Relaxed structures from a DFT study of an adlayer of NH on Si-terminated hexagonal MoSi2(10-11)

They can include metastable forms and reference structures, such as a clean host or a free molecule. Learned potentials proposed many of the starting structures, and made any amorphous part.

A slab (HMo18NSi42), relaxed in rev-vdW-DF2 with the first 27 atoms held:
62
Lattice="10.3614 0 0 -1.1248 10.3002 0 0 0 22.5" pbc="T T F"
Si 4.466 0.665 6
Si 9.451 2.389 6.018
Si 7.545 4.098 6
Si 2.169 5.822 6.018
Si 0.262 7.532 6
Si 5.248 9.255 6.018
Si 1.502 1.751 6.596
Si 4.58 5.184 6.596
Si 7.659 8.617 6.596
Si 7.383 1.099 7.139
Mo 5.476 2.832 7.148
Si 0.1 4.532 7.139
Mo 8.555 6.265 7.148
Si 3.179 7.965 7.139
Mo 1.273 9.699 7.148
Mo 9.818 0.487 7.717
Mo 2.536 3.92 7.717
Mo 5.614 7.354 7.717
Si 3.408 1.566 8.296
Mo 8.417 3.292 8.287
Si 6.487 4.999 8.296
Mo 1.134 6.726 8.287
Si -0.796 8.433 8.296
Mo 4.213 10.159 8.287
Si 0.491 2.657 8.839
Si 3.57 6.09 8.839
Si 6.649 9.524 8.839
Si 1.393 0.371 9.366
Si 6.353 2.096 9.421
Si 4.463 3.811 9.351
Si 9.447 5.547 9.421
Si 7.543 7.244 9.38
Si 2.165 8.961 9.432
Si 8.772 1.47 10.056
Si 1.492 4.921 10.083
Si 4.576 8.342 10.103
Mo 2.346 2.558 10.479
Si 7.349 4.259 10.549
Mo 5.433 5.974 10.501
Mo 8.496 9.426 10.485
Si 4.271 0.837 10.571
Si 0.088 7.713 10.591
Mo 9.785 3.643 11.148
Mo 6.703 0.211 11.196
Mo 2.521 7.064 11.208
Mo 5.207 3.009 11.578
Mo 8.36 6.493 11.604
Mo 1.047 9.934 11.605
Si 3.379 4.697 11.824
Si 0.288 1.285 11.854
Si 6.46 8.148 11.865
Si 0.39 5.837 12.226
Si 3.454 9.332 12.243
Si 7.633 2.476 12.277
Si 3.175 1.734 12.842
Si 1.457 3.443 12.82
Si 4.623 6.819 12.85
Si 9.388 8.609 12.827
Si 8.779 0.032 12.86
Si 6.528 5.333 12.949
N 6.529 3.538 13.32
H 6.163 3.212 14.22

A slab (HMo18NSi42), relaxed in rev-vdW-DF2 with the first 27 atoms held:
62
Lattice="10.3614 0 0 -1.1248 10.3002 0 0 0 22.5" pbc="T T F"
Si 4.466 0.665 6
Si 9.451 2.389 6.018
Si 7.545 4.098 6
Si 2.169 5.822 6.018
Si 0.262 7.532 6
Si 5.248 9.255 6.018
Si 1.502 1.751 6.596
Si 4.58 5.184 6.596
Si 7.659 8.617 6.596
Si 7.383 1.099 7.139
Mo 5.476 2.832 7.148
Si 0.1 4.532 7.139
Mo 8.555 6.265 7.148
Si 3.179 7.965 7.139
Mo 1.273 9.699 7.148
Mo 9.818 0.487 7.717
Mo 2.536 3.92 7.717
Mo 5.614 7.354 7.717
Si 3.408 1.566 8.296
Mo 8.417 3.292 8.287
Si 6.487 4.999 8.296
Mo 1.134 6.726 8.287
Si -0.796 8.433 8.296
Mo 4.213 10.159 8.287
Si 0.491 2.657 8.839
Si 3.57 6.09 8.839
Si 6.649 9.524 8.839
Si 1.388 0.371 9.372
Si 6.36 2.099 9.42
Si 4.474 3.815 9.371
Si 9.451 5.544 9.423
Si 7.55 7.234 9.368
Si 2.156 8.969 9.426
Si 8.77 1.47 10.072
Si 1.486 4.932 10.077
Si 4.539 8.337 10.123
Mo 2.343 2.574 10.489
Mo 5.434 5.988 10.513
Mo 8.506 9.416 10.474
Si 4.272 0.855 10.554
Si 7.359 4.261 10.556
Si 0.084 7.701 10.588
Mo 6.709 0.16 11.199
Mo 9.779 3.614 11.163
Mo 2.476 7.071 11.195
Mo 5.27 3.03 11.598
Mo 8.359 6.48 11.619
Mo 1.07 9.937 11.588
Si 6.534 8.157 11.727
Si 0.305 1.263 11.832
Si 3.313 4.599 11.86
Si 7.677 2.39 12.21
Si 0.369 5.808 12.231
Si 3.444 9.328 12.275
Si 3.24 1.718 12.812
Si -0.936 8.598 12.822
Si 7.657 10.268 12.841
Si 1.413 3.383 12.88
Si 6.507 5.033 12.875
Si 4.527 6.352 12.94
N 3.475 7.758 13.207
H 2.85 7.726 14.019

A slab (HMo18NSi42), relaxed in rev-vdW-DF2 with the first 27 atoms held:
62
Lattice="10.3614 0 0 -1.1248 10.3002 0 0 0 22.5" pbc="T T F"
Si 4.466 0.665 6
Si 9.451 2.389 6.018
Si 7.545 4.098 6
Si 2.169 5.822 6.018
Si 0.262 7.532 6
Si 5.248 9.255 6.018
Si 1.502 1.751 6.596
Si 4.58 5.184 6.596
Si 7.659 8.617 6.596
Si 7.383 1.099 7.139
Mo 5.476 2.832 7.148
Si 0.1 4.532 7.139
Mo 8.555 6.265 7.148
Si 3.179 7.965 7.139
Mo 1.273 9.699 7.148
Mo 9.818 0.487 7.717
Mo 2.536 3.92 7.717
Mo 5.614 7.354 7.717
Si 3.408 1.566 8.296
Mo 8.417 3.292 8.287
Si 6.487 4.999 8.296
Mo 1.134 6.726 8.287
Si -0.796 8.433 8.296
Mo 4.213 10.159 8.287
Si 0.491 2.657 8.839
Si 3.57 6.09 8.839
Si 6.649 9.524 8.839
Si 1.39 0.368 9.374
Si 6.359 2.111 9.423
Si 4.466 3.807 9.375
Si 9.437 5.533 9.431
Si 7.549 7.243 9.377
Si 2.163 8.972 9.428
Si 8.752 1.486 10.075
Si 1.483 4.914 10.09
Si 4.563 8.34 10.072
Mo 2.345 2.558 10.472
Mo 5.418 5.985 10.473
Mo 8.498 9.421 10.529
Si 4.27 0.838 10.583
Si 7.357 4.273 10.595
Si 0.077 7.699 10.56
Mo 6.674 0.201 11.153
Mo 9.793 3.619 11.199
Mo 2.507 7.05 11.165
Mo 5.268 3.051 11.613
Mo 8.342 6.479 11.617
Mo 1.06 9.912 11.618
Si 0.355 1.292 11.772
Si 3.402 4.709 11.83
Si 6.434 8.113 11.802
Si 0.375 5.874 12.241
Si 3.454 9.271 12.227
Si 7.649 2.402 12.27
Si 8.675 0.123 12.742
Si 3.244 1.727 12.824
Si 1.512 3.444 12.828
Si 6.294 5.175 12.826
Si 4.572 6.882 12.833
Si -0.918 8.588 12.871
N 8.289 9.46 13.957
H 8.299 9.524 14.973

A slab (HMo18NSi42), relaxed in rev-vdW-DF2 with the first 27 atoms held:
62
Lattice="10.3614 0 0 -1.1248 10.3002 0 0 0 22.5" pbc="T T F"
Si 4.466 0.665 6
Si 9.451 2.389 6.018
Si 7.545 4.098 6
Si 2.169 5.822 6.018
Si 0.262 7.532 6
Si 5.248 9.255 6.018
Si 1.502 1.751 6.596
Si 4.58 5.184 6.596
Si 7.659 8.617 6.596
Si 7.383 1.099 7.139
Mo 5.476 2.832 7.148
Si 0.1 4.532 7.139
Mo 8.555 6.265 7.148
Si 3.179 7.965 7.139
Mo 1.273 9.699 7.148
Mo 9.818 0.487 7.717
Mo 2.536 3.92 7.717
Mo 5.614 7.354 7.717
Si 3.408 1.566 8.296
Mo 8.417 3.292 8.287
Si 6.487 4.999 8.296
Mo 1.134 6.726 8.287
Si -0.796 8.433 8.296
Mo 4.213 10.159 8.287
Si 0.491 2.657 8.839
Si 3.57 6.09 8.839
Si 6.649 9.524 8.839
Si 1.397 0.355 9.4
Si 6.356 2.103 9.42
Si 4.466 3.803 9.368
Si 9.446 5.538 9.414
Si 7.551 7.238 9.372
Si 2.169 8.97 9.431
Si 8.749 1.476 10.059
Si 1.491 4.902 10.075
Si 4.563 8.341 10.061
Mo 2.325 2.534 10.493
Mo 5.42 5.99 10.484
Mo 8.533 9.421 10.498
Si 4.28 0.827 10.596
Si 7.345 4.26 10.572
Si 0.069 7.685 10.568
Mo 6.717 0.186 11.153
Mo 9.775 3.652 11.172
Mo 2.513 7.027 11.167
Mo 5.263 3.054 11.603
Mo 8.32 6.473 11.62
Mo 1.1 9.918 11.723
Si 0.259 1.319 11.756
Si 3.402 4.694 11.835
Si 6.399 8.122 11.824
Si 7.645 2.424 12.25
Si 0.383 5.839 12.225
Si 3.507 9.248 12.24
Si 8.708 0.083 12.836
Si 3.29 1.793 12.828
Si 1.451 3.417 12.846
Si 6.293 5.153 12.825
Si 4.554 6.863 12.86
Si 9 8.475 12.91
N 0.211 9.056 13.349
H 0.709 8.718 14.175

A slab (HMo18NSi42), relaxed in rev-vdW-DF2 with the first 27 atoms held:
62
Lattice="10.3614 0 0 -1.1248 10.3002 0 0 0 22.5" pbc="T T F"
Si 4.466 0.665 6
Si 9.451 2.389 6.018
Si 7.545 4.098 6
Si 2.169 5.822 6.018
Si 0.262 7.532 6
Si 5.248 9.255 6.018
Si 1.502 1.751 6.596
Si 4.58 5.184 6.596
Si 7.659 8.617 6.596
Si 7.383 1.099 7.139
Mo 5.476 2.832 7.148
Si 0.1 4.532 7.139
Mo 8.555 6.265 7.148
Si 3.179 7.965 7.139
Mo 1.273 9.699 7.148
Mo 9.818 0.487 7.717
Mo 2.536 3.92 7.717
Mo 5.614 7.354 7.717
Si 3.408 1.566 8.296
Mo 8.417 3.292 8.287
Si 6.487 4.999 8.296
Mo 1.134 6.726 8.287
Si -0.796 8.433 8.296
Mo 4.213 10.159 8.287
Si 0.491 2.657 8.839
Si 3.57 6.09 8.839
Si 6.649 9.524 8.839
Si 1.387 0.37 9.376
Si 6.369 2.096 9.417
Si 4.474 3.799 9.358
Si 9.442 5.56 9.448
Si 7.546 7.247 9.368
Si 2.136 8.96 9.427
Si 8.781 1.493 10.091
Si 1.461 4.907 10.076
Si 4.567 8.354 10.069
Mo 2.342 2.555 10.489
Mo 5.429 5.992 10.473
Mo 8.497 9.429 10.473
Si 4.269 0.832 10.566
Si 7.314 4.255 10.566
Si 0.057 7.659 10.664
Mo 6.703 0.195 11.163
Mo 2.52 7.049 11.191
Mo 9.752 3.693 11.254
Mo 5.26 3.036 11.613
Mo 1.048 9.916 11.617
Si 3.452 4.711 11.727
Mo 8.309 6.5 11.657
Si 6.442 8.14 11.828
Si 0.309 1.285 11.85
Si 7.633 2.381 12.232
Si 3.469 9.288 12.215
Si 0.967 5.571 12.517
Si 8.745 0.031 12.821
Si 3.3 1.672 12.84
Si 6.228 5.167 12.834
N 9.611 5.311 12.832
Si 4.576 6.89 12.845
Si 9.336 8.622 12.818
Si 1.536 3.272 12.891
H 9.312 5.003 13.759

A slab (H6Mo18N6Si42), relaxed in rev-vdW-DF2 with the first 27 atoms held:
72
Lattice="10.3614 0 0 -1.1248 10.3002 0 0 0 22.5" pbc="T T F"
Si 4.466 0.665 6
Si 9.451 2.389 6.018
Si 7.545 4.098 6
Si 2.169 5.822 6.018
Si 0.262 7.532 6
Si 5.248 9.255 6.018
Si 1.502 1.751 6.596
Si 4.58 5.184 6.596
Si 7.659 8.617 6.596
Si 7.383 1.099 7.139
Mo 5.476 2.832 7.148
Si 0.1 4.532 7.139
Mo 8.555 6.265 7.148
Si 3.179 7.965 7.139
Mo 1.273 9.699 7.148
Mo 9.818 0.487 7.717
Mo 2.536 3.92 7.717
Mo 5.614 7.354 7.717
Si 3.408 1.566 8.296
Mo 8.417 3.292 8.287
Si 6.487 4.999 8.296
Mo 1.134 6.726 8.287
Si -0.796 8.433 8.296
Mo 4.213 10.159 8.287
Si 0.491 2.657 8.839
Si 3.57 6.09 8.839
Si 6.649 9.524 8.839
Si 1.395 0.371 9.367
Si 6.369 2.105 9.402
Si 4.465 3.798 9.355
Si 9.423 5.521 9.417
Si 7.552 7.254 9.36
Si 2.158 8.954 9.4
Si 4.583 8.338 10.016
Si 8.742 1.489 10.109
Si 1.449 4.887 10.091
Si 4.281 0.801 10.522
Si 7.388 4.298 10.547
Mo 5.431 5.997 10.49
Si 0.065 7.683 10.51
Mo 2.349 2.541 10.559
Mo 8.521 9.428 10.581
Mo 6.678 0.204 11.117
Mo 9.754 3.579 11.216
Mo 2.511 7.023 11.177
Mo 5.295 3.066 11.584
Mo 8.317 6.455 11.572
Mo 1.091 9.841 11.593
Si 0.34 1.197 11.711
Si 3.464 4.728 11.706
Si 6.373 8.038 11.833
Si 7.615 2.46 12.246
Si 3.529 9.217 12.225
Si 0.463 5.947 12.348
Si 1.519 3.076 12.808
Si 6.3 5.136 12.832
Si 7.569 9.966 12.827
Si 4.537 6.824 12.892
Si -0.583 8.677 13.004
Si 3.765 1.745 13.054
N 7.562 0.922 13.218
N 0.418 4.366 13.217
N -0.653 6.925 13.363
N 2.582 10.273 13.369
H 6.901 0.865 13.995
N 2.431 2.38 14.077
H -0.166 4.291 14.053
N 8.552 9.37 14.093
H 9.253 6.593 14.217
H 2.135 9.936 14.223
H 2.557 2.724 15.028
H 8.316 9.062 15.034

A slab (H6Mo18N6Si42), relaxed in rev-vdW-DF2 with the first 27 atoms held:
72
Lattice="10.3614 0 0 -1.1248 10.3002 0 0 0 22.5" pbc="T T F"
Si 4.466 0.665 6
Si 9.451 2.389 6.018
Si 7.545 4.098 6
Si 2.169 5.822 6.018
Si 0.262 7.532 6
Si 5.248 9.255 6.018
Si 1.502 1.751 6.596
Si 4.58 5.184 6.596
Si 7.659 8.617 6.596
Si 7.383 1.099 7.139
Mo 5.476 2.832 7.148
Si 0.1 4.532 7.139
Mo 8.555 6.265 7.148
Si 3.179 7.965 7.139
Mo 1.273 9.699 7.148
Mo 9.818 0.487 7.717
Mo 2.536 3.92 7.717
Mo 5.614 7.354 7.717
Si 3.408 1.566 8.296
Mo 8.417 3.292 8.287
Si 6.487 4.999 8.296
Mo 1.134 6.726 8.287
Si -0.796 8.433 8.296
Mo 4.213 10.159 8.287
Si 0.491 2.657 8.839
Si 3.57 6.09 8.839
Si 6.649 9.524 8.839
Si 7.54 7.246 9.34
Si 1.389 0.382 9.362
Si 6.369 2.096 9.406
Si 4.461 3.804 9.357
Si 9.431 5.528 9.421
Si 2.145 8.956 9.406
Si 8.8 1.477 10.046
Si 4.571 8.325 10.034
Si 1.46 4.901 10.097
Si 4.3 0.797 10.52
Si 7.38 4.258 10.526
Si 0.053 7.701 10.522
Mo 8.514 9.423 10.502
Mo 2.353 2.522 10.565
Mo 5.423 5.963 10.553
Mo 6.74 0.211 11.168
Mo 9.78 3.626 11.158
Mo 2.481 7.056 11.193
Mo 5.26 2.997 11.578
Mo 8.294 6.477 11.558
Mo 1.05 9.879 11.576
Si 0.258 1.224 11.819
Si 3.407 4.699 11.764
Si 6.465 8.158 11.797
Si 7.687 2.469 12.251
Si 3.521 9.269 12.268
Si 0.383 6.086 12.399
Si 1.613 3.358 12.799
Si 4.501 6.958 12.763
Si -0.815 8.85 12.94
Si 7.636 10.278 12.875
Si 3.591 1.727 12.981
Si 6.54 5.268 12.956
N 0.336 4.475 13.213
N 6.637 3.496 13.36
N 9.558 7.076 13.36
N 2.477 10.272 13.368
H -0.267 4.308 14.023
N 5.267 5.961 14.005
N 2.321 2.417 14.055
H 6.226 3.15 14.229
H 2.025 9.929 14.219
H 9.168 6.77 14.252
H 2.523 2.757 14.996
H 5.425 6.269 14.965

A slab (H6Mo18N6Si42), relaxed in rev-vdW-DF2 with the first 27 atoms held:
72
Lattice="10.3614 0 0 -1.1248 10.3002 0 0 0 22.5" pbc="T T F"
Si 4.466 0.665 6
Si 9.451 2.389 6.018
Si 7.545 4.098 6
Si 2.169 5.822 6.018
Si 0.262 7.532 6
Si 5.248 9.255 6.018
Si 1.502 1.751 6.596
Si 4.58 5.184 6.596
Si 7.659 8.617 6.596
Si 7.383 1.099 7.139
Mo 5.476 2.832 7.148
Si 0.1 4.532 7.139
Mo 8.555 6.265 7.148
Si 3.179 7.965 7.139
Mo 1.273 9.699 7.148
Mo 9.818 0.487 7.717
Mo 2.536 3.92 7.717
Mo 5.614 7.354 7.717
Si 3.408 1.566 8.296
Mo 8.417 3.292 8.287
Si 6.487 4.999 8.296
Mo 1.134 6.726 8.287
Si -0.796 8.433 8.296
Mo 4.213 10.159 8.287
Si 0.491 2.657 8.839
Si 3.57 6.09 8.839
Si 6.649 9.524 8.839
Si 7.548 7.247 9.341
Si 1.396 0.38 9.355
Si 6.366 2.101 9.395
Si 4.46 3.806 9.375
Si 9.445 5.525 9.433
Si 2.154 8.957 9.421
Si 8.78 1.482 10.056
Si 1.485 4.921 10.091
Si 4.549 8.313 10.08
Si 4.266 0.815 10.51
Si 7.409 4.271 10.529
Mo 5.439 5.97 10.522
Si 0.076 7.706 10.518
Mo 2.343 2.548 10.568
Mo 8.497 9.413 10.558
Mo 6.685 0.194 11.147
Mo 9.77 3.596 11.216
Mo 2.477 7.046 11.187
Mo 8.322 6.458 11.547
Mo 5.311 3.016 11.582
Mo 1.045 9.898 11.582
Si 0.338 1.255 11.737
Si 6.473 8.153 11.743
Si 3.495 4.752 11.82
Si 7.668 2.391 12.204
Si 3.511 9.351 12.316
Si 0.418 6.095 12.403
Si 8.631 0.105 12.73
Si 1.709 3.429 12.813
Si 6.465 4.973 12.822
Si 3.641 1.813 12.995
Si -0.77 8.825 12.957
Si 5.117 6.87 13.085
N 3.525 7.748 13.14
N 0.358 4.473 13.19
N 3.594 0.07 13.365
N -0.758 7.059 13.371
H -0.248 4.295 13.994
H 2.95 7.646 13.981
N 8.32 9.528 13.993
N 2.375 2.485 14.089
H 9.132 6.736 14.22
H 2.042 10.076 14.244
H 2.617 2.864 15.006
H 8.349 9.71 14.994

A slab (H6Mo18N6Si42), relaxed in rev-vdW-DF2 with the first 27 atoms held:
72
Lattice="10.3614 0 0 -1.1248 10.3002 0 0 0 22.5" pbc="T T F"
Si 4.466 0.665 6
Si 9.451 2.389 6.018
Si 7.545 4.098 6
Si 2.169 5.822 6.018
Si 0.262 7.532 6
Si 5.248 9.255 6.018
Si 1.502 1.751 6.596
Si 4.58 5.184 6.596
Si 7.659 8.617 6.596
Si 7.383 1.099 7.139
Mo 5.476 2.832 7.148
Si 0.1 4.532 7.139
Mo 8.555 6.265 7.148
Si 3.179 7.965 7.139
Mo 1.273 9.699 7.148
Mo 9.818 0.487 7.717
Mo 2.536 3.92 7.717
Mo 5.614 7.354 7.717
Si 3.408 1.566 8.296
Mo 8.417 3.292 8.287
Si 6.487 4.999 8.296
Mo 1.134 6.726 8.287
Si -0.796 8.433 8.296
Mo 4.213 10.159 8.287
Si 0.491 2.657 8.839
Si 3.57 6.09 8.839
Si 6.649 9.524 8.839
Si 1.385 0.386 9.345
Si 6.358 2.079 9.414
Si 4.473 3.806 9.355
Si 9.44 5.534 9.395
Si 7.537 7.24 9.355
Si 2.146 8.963 9.425
Si 8.791 1.442 10.03
Si 1.489 4.918 10.049
Si 4.542 8.344 10.098
Si 4.275 0.831 10.509
Si 7.361 4.224 10.515
Si 0.098 7.703 10.544
Mo 8.508 9.396 10.509
Mo 2.347 2.558 10.552
Mo 5.433 5.965 10.564
Mo 6.719 0.177 11.204
Mo 9.783 3.646 11.156
Mo 2.494 7.054 11.173
Mo 5.243 3.008 11.588
Mo 8.335 6.409 11.566
Mo 1.03 9.936 11.56
Si 3.377 4.673 11.747
Si 0.24 1.25 11.807
Si 6.533 8.149 11.792
Si 7.698 2.405 12.244
Si 0.384 5.918 12.279
Si 3.523 9.534 12.414
Si 1.341 3.561 12.755
Si 4.692 6.778 12.789
Si -0.766 8.761 12.927
Si 7.697 10.258 12.888
Si 3.404 1.95 12.953
Si 6.669 5.153 12.984
N 3.423 7.906 13.195
N -0.718 6.976 13.348
N 3.465 0.193 13.374
N 6.676 3.403 13.373
N 2.135 2.629 14.003
H 2.839 7.766 14.024
N 5.395 5.849 14.057
H 6.252 3.054 14.234
H 9.261 6.649 14.237
H 1.885 10.176 14.233
H 2.207 2.842 14.996
H 5.599 6.202 14.994

A slab (H8Mo18N8Si42), relaxed in rev-vdW-DF2 with the first 27 atoms held:
76
Lattice="10.3614 0 0 -1.1248 10.3002 0 0 0 22.5" pbc="T T F"
Si 4.466 0.665 6
Si 9.451 2.389 6.018
Si 7.545 4.098 6
Si 2.169 5.822 6.018
Si 0.262 7.532 6
Si 5.248 9.255 6.018
Si 1.502 1.751 6.596
Si 4.58 5.184 6.596
Si 7.659 8.617 6.596
Si 7.383 1.099 7.139
Mo 5.476 2.832 7.148
Si 0.1 4.532 7.139
Mo 8.555 6.265 7.148
Si 3.179 7.965 7.139
Mo 1.273 9.699 7.148
Mo 9.818 0.487 7.717
Mo 2.536 3.92 7.717
Mo 5.614 7.354 7.717
Si 3.408 1.566 8.296
Mo 8.417 3.292 8.287
Si 6.487 4.999 8.296
Mo 1.134 6.726 8.287
Si -0.796 8.433 8.296
Mo 4.213 10.159 8.287
Si 0.491 2.657 8.839
Si 3.57 6.09 8.839
Si 6.649 9.524 8.839
Si 4.468 3.809 9.343
Si 1.391 0.376 9.368
Si 6.36 2.099 9.409
Si 9.428 5.522 9.414
Si 7.55 7.244 9.35
Si 2.154 8.956 9.394
Si 4.579 8.334 10.019
Si 8.747 1.488 10.085
Si 1.45 4.882 10.081
Si 4.305 0.81 10.521
Si 7.364 4.274 10.513
Mo 5.43 5.977 10.544
Si 0.08 7.678 10.505
Mo 2.342 2.529 10.569
Mo 8.521 9.411 10.568
Mo 6.704 0.184 11.137
Mo 9.744 3.607 11.184
Mo 2.499 7.022 11.183
Mo 5.258 3.031 11.57
Mo 8.332 6.474 11.573
Mo 1.095 9.841 11.581
Si 3.424 4.69 11.699
Si 0.318 1.205 11.753
Si 6.446 8.102 11.754
Si 3.537 9.239 12.24
Si 0.452 5.933 12.336
Si 7.672 2.594 12.357
Si 1.504 3.077 12.82
Si 4.472 6.939 12.755
Si 7.711 10.16 12.8
Si 3.679 1.718 13.005
Si 6.533 5.372 12.953
Si -0.608 8.663 12.977
N 7.599 1.008 13.216
N 0.398 4.358 13.22
N 6.593 3.62 13.377
N -0.621 6.927 13.374
N 2.559 10.261 13.381
H 6.989 0.873 14.027
N 5.258 6.021 14.038
N 2.4 2.36 14.104
H -0.195 4.288 14.051
N 8.48 9.308 14.084
H 6.153 3.322 14.249
H 9.292 6.626 14.24
H 2.108 9.923 14.232
H 5.478 6.44 14.943
H 2.645 2.847 14.968
H 8.726 9.75 14.972

A slab (H8Mo18N8Si42), relaxed in rev-vdW-DF2 with the first 27 atoms held:
76
Lattice="10.3614 0 0 -1.1248 10.3002 0 0 0 22.5" pbc="T T F"
Si 4.466 0.665 6
Si 9.451 2.389 6.018
Si 7.545 4.098 6
Si 2.169 5.822 6.018
Si 0.262 7.532 6
Si 5.248 9.255 6.018
Si 1.502 1.751 6.596
Si 4.58 5.184 6.596
Si 7.659 8.617 6.596
Si 7.383 1.099 7.139
Mo 5.476 2.832 7.148
Si 0.1 4.532 7.139
Mo 8.555 6.265 7.148
Si 3.179 7.965 7.139
Mo 1.273 9.699 7.148
Mo 9.818 0.487 7.717
Mo 2.536 3.92 7.717
Mo 5.614 7.354 7.717
Si 3.408 1.566 8.296
Mo 8.417 3.292 8.287
Si 6.487 4.999 8.296
Mo 1.134 6.726 8.287
Si -0.796 8.433 8.296
Mo 4.213 10.159 8.287
Si 0.491 2.657 8.839
Si 3.57 6.09 8.839
Si 6.649 9.524 8.839
Si 1.392 0.377 9.326
Si 6.351 2.096 9.396
Si 4.473 3.816 9.355
Si 9.435 5.518 9.427
Si 7.555 7.234 9.353
Si 2.14 8.966 9.409
Si 8.767 1.451 10.01
Si 1.454 4.928 10.117
Si 4.517 8.332 10.088
Si 4.284 0.834 10.502
Si 7.391 4.257 10.538
Mo 5.429 5.988 10.547
Si 0.081 7.669 10.548
Mo 8.521 9.408 10.528
Mo 2.369 2.563 10.55
Mo 6.698 0.158 11.2
Mo 9.819 3.542 11.153
Mo 2.462 7.068 11.161
Mo 5.27 2.99 11.575
Mo 8.34 6.452 11.611
Mo 1.046 9.94 11.564
Si 0.316 1.249 11.686
Si 3.39 4.646 11.685
Si 6.495 8.098 11.68
Si 7.707 2.408 12.235
Si 3.525 9.424 12.366
Si 0.394 6.012 12.501
Si 8.611 0.022 12.718
Si 4.492 6.482 12.804
Si 3.41 1.873 12.92
Si 1.149 3.486 13.019
Si 6.748 5.168 13.042
Si -0.726 8.869 12.961
N 3.436 7.825 13.202
N 3.534 0.121 13.357
N 6.696 3.405 13.382
N -0.727 7.141 13.388
N 0.97 5 13.853
N 2.167 2.477 14.007
H 2.833 7.762 14.027
N 8.397 9.622 14.014
N 5.476 5.873 14.087
H 6.278 3.029 14.234
H 1.97 10.111 14.225
H 9.256 6.817 14.28
H 1.723 5.35 14.459
H 5.144 5.426 14.942
H 8.073 9.288 14.921
H 2.189 2.496 15.026

A slab (H8Mo18N8Si42), relaxed in rev-vdW-DF2 with the first 27 atoms held:
76
Lattice="10.3614 0 0 -1.1248 10.3002 0 0 0 22.5" pbc="T T F"
Si 4.466 0.665 6
Si 9.451 2.389 6.018
Si 7.545 4.098 6
Si 2.169 5.822 6.018
Si 0.262 7.532 6
Si 5.248 9.255 6.018
Si 1.502 1.751 6.596
Si 4.58 5.184 6.596
Si 7.659 8.617 6.596
Si 7.383 1.099 7.139
Mo 5.476 2.832 7.148
Si 0.1 4.532 7.139
Mo 8.555 6.265 7.148
Si 3.179 7.965 7.139
Mo 1.273 9.699 7.148
Mo 9.818 0.487 7.717
Mo 2.536 3.92 7.717
Mo 5.614 7.354 7.717
Si 3.408 1.566 8.296
Mo 8.417 3.292 8.287
Si 6.487 4.999 8.296
Mo 1.134 6.726 8.287
Si -0.796 8.433 8.296
Mo 4.213 10.159 8.287
Si 0.491 2.657 8.839
Si 3.57 6.09 8.839
Si 6.649 9.524 8.839
Si 1.389 0.374 9.343
Si 6.345 2.085 9.412
Si 4.471 3.812 9.355
Si 9.436 5.519 9.39
Si 7.553 7.244 9.362
Si 2.156 8.967 9.405
Si 1.497 4.901 10.021
Si 8.729 1.449 10.084
Si 4.536 8.354 10.091
Si 4.288 0.834 10.517
Mo 2.359 2.547 10.55
Si 7.356 4.244 10.505
Si 0.09 7.676 10.516
Mo 5.445 5.994 10.569
Mo 8.503 9.406 10.553
Mo 2.484 7.057 11.125
Mo 6.665 0.158 11.191
Mo 9.779 3.582 11.189
Mo 5.255 3.034 11.575
Mo 8.379 6.404 11.578
Mo 1.056 9.889 11.569
Si 0.346 1.244 11.69
Si 6.489 8.063 11.725
Si 3.353 4.654 11.77
Si 0.451 5.803 12.233
Si 7.729 2.495 12.338
Si 3.471 9.428 12.354
Si 1.371 3.488 12.764
Si 4.524 6.59 12.808
Si 7.626 9.909 12.821
Si 3.454 1.913 12.952
Si 6.699 5.239 12.985
Si -0.508 8.585 13.015
N 7.666 0.917 13.214
N 3.384 7.839 13.215
N 3.521 0.162 13.378
N 6.662 3.503 13.382
N -0.522 6.829 13.387
H 7.069 0.854 14.042
N 2.173 2.56 14.018
H 2.755 7.739 14.017
N 5.479 5.952 14.089
N 8.607 9.282 14.094
H 6.23 3.174 14.246
H 9.397 6.462 14.231
H 1.944 10.162 14.242
H 8.265 8.814 14.934
H 2.28 2.833 14.994
H 5.166 5.524 14.959

A slab (H8Mo18N8Si42), relaxed in rev-vdW-DF2 with the first 27 atoms held:
76
Lattice="10.3614 0 0 -1.1248 10.3002 0 0 0 22.5" pbc="T T F"
Si 4.466 0.665 6
Si 9.451 2.389 6.018
Si 7.545 4.098 6
Si 2.169 5.822 6.018
Si 0.262 7.532 6
Si 5.248 9.255 6.018
Si 1.502 1.751 6.596
Si 4.58 5.184 6.596
Si 7.659 8.617 6.596
Si 7.383 1.099 7.139
Mo 5.476 2.832 7.148
Si 0.1 4.532 7.139
Mo 8.555 6.265 7.148
Si 3.179 7.965 7.139
Mo 1.273 9.699 7.148
Mo 9.818 0.487 7.717
Mo 2.536 3.92 7.717
Mo 5.614 7.354 7.717
Si 3.408 1.566 8.296
Mo 8.417 3.292 8.287
Si 6.487 4.999 8.296
Mo 1.134 6.726 8.287
Si -0.796 8.433 8.296
Mo 4.213 10.159 8.287
Si 0.491 2.657 8.839
Si 3.57 6.09 8.839
Si 6.649 9.524 8.839
Si 1.394 0.38 9.336
Si 4.471 3.807 9.336
Si 6.355 2.103 9.422
Si 9.423 5.511 9.425
Si 7.556 7.239 9.353
Si 2.147 8.969 9.39
Si 4.563 8.339 10.022
Si 8.731 1.469 10.072
Si 1.442 4.896 10.111
Si 4.303 0.837 10.52
Mo 2.361 2.549 10.548
Si 7.366 4.264 10.523
Mo 5.439 5.988 10.53
Si 0.072 7.648 10.531
Mo 8.522 9.414 10.555
Mo 6.687 0.155 11.142
Mo 9.793 3.543 11.197
Mo 2.493 7.072 11.155
Mo 5.242 3.047 11.583
Si 3.411 4.689 11.633
Mo 8.315 6.461 11.598
Mo 1.071 9.877 11.568
Si 0.344 1.233 11.665
Si 6.428 8.069 11.749
Si 3.495 9.289 12.236
Si 7.755 2.688 12.438
Si 0.446 5.9 12.471
Si 4.373 6.897 12.744
Si 7.576 10.078 12.759
Si 3.477 1.778 12.946
Si 1.217 3.384 12.999
Si 6.522 5.383 12.978
Si -0.621 8.728 12.973
N 7.571 1.048 13.158
N 3.605 0.006 13.352
N 6.551 3.629 13.4
N -0.671 7.003 13.365
N 1.112 4.917 13.802
H 6.939 0.937 13.956
N 2.203 2.358 14.009
N 5.269 6.111 14.024
N 8.504 9.451 14.046
H 2.042 9.958 14.207
H 6.149 3.3 14.279
H 9.305 6.677 14.253
H 1.893 5.296 14.351
H 4.922 5.736 14.906
H 2.25 2.448 15.024
H 8.247 9.141 14.982
